Crystal record: Rb2CdSiTe4 (I-42m)

Rb2CdSiTe4 was modelled from Cs2CdGeTe4 (I-42m; itself a constructed crystal) by replacing Cs by Rb, then replacing Ge by Si.

Structure relaxed by r2SCAN in the program VASP. Relaxed separately: the hybrid HSE06 (VASP), PBEsol (GPAW) and the machine-learned potential PET-OMAD-S.

Computing times, on virtual CPUs of a shared Intel Xeon server
Method | k-points | One run
r2SCAN (VASP) | 7×7×7 | not given
PBEsol (GPAW) | 7×7×7 | 3.8 min on 2 CPUs
HSE06 (VASP) | 2×2×2 | not given
PET-OMAD-S | n/a | under 1 s on 1 CPU
One run is the wall time to compute the 8-atom cell from scratch, at fixed geometry with those k-points, plus any analysis of its bands, orbitals and charges, which differs between methods. Semilocal runs correct the energies, forces and stresses of HSE06 (VASP) for a coarse k-mesh, and a single run's time leaves them out.

Spin-orbit coupling is left out of the properties listed below, though the crystal holds Te. The HSE06 k-mesh is coarse, which can put its gap about 0.05 eV off.

The crystal is tetragonal (I-42m). Its primitive cell in POSCAR format:
Rb2CdSiTe4
1.0
-4.4421 4.4421 3.6481
4.4421 -4.4421 3.6481
4.4421 4.4421 -3.6481
Si Cd Te Rb
1 1 4 2
Direct
0.5 0.5 0
0 0 0
0.8758 0.8758 0.3187
0.4429 0.1242 0
0.5571 0.5571 0.6813
0.1242 0.4429 0
0 0.5 0.5
0.5 0 0.5

Cd has 4 Te at 2.88 Å; Si has 4 Te at 2.55 Å.

At 0 K, PBEsol finds no imaginary vibration at the zone centre.

Property | Method and value
Band gap (eV) | r2SCAN gives 1.55, HSE06 gives 2.06, PBEsol gives 1.05
Formation energy (eV/atom) | r2SCAN gives −0.760, HSE06 gives −0.720, PBEsol gives −0.582, PET-OMAD-S gives −0.583
Volume per atom (Å³) | r2SCAN gives 35.99, HSE06 gives 36.35, PBEsol gives 33.89, PET-OMAD-S gives 33.94
Bulk modulus (GPa) | r2SCAN gives 18, PBEsol gives 18, PET-OMAD-S gives 17
Harmonic-mean electron mass (m_e) | r2SCAN gives 0.397, HSE06 gives 0.392
Harmonic-mean hole mass (m_e) | r2SCAN gives 0.64, HSE06 gives 0.62
Shear modulus (GPa) | r2SCAN gives 10, PBEsol gives 9, PET-OMAD-S gives 9

In r2SCAN the gap is indirect; the valence edge is mainly Te p; the conduction edge is mainly Te p and Si s.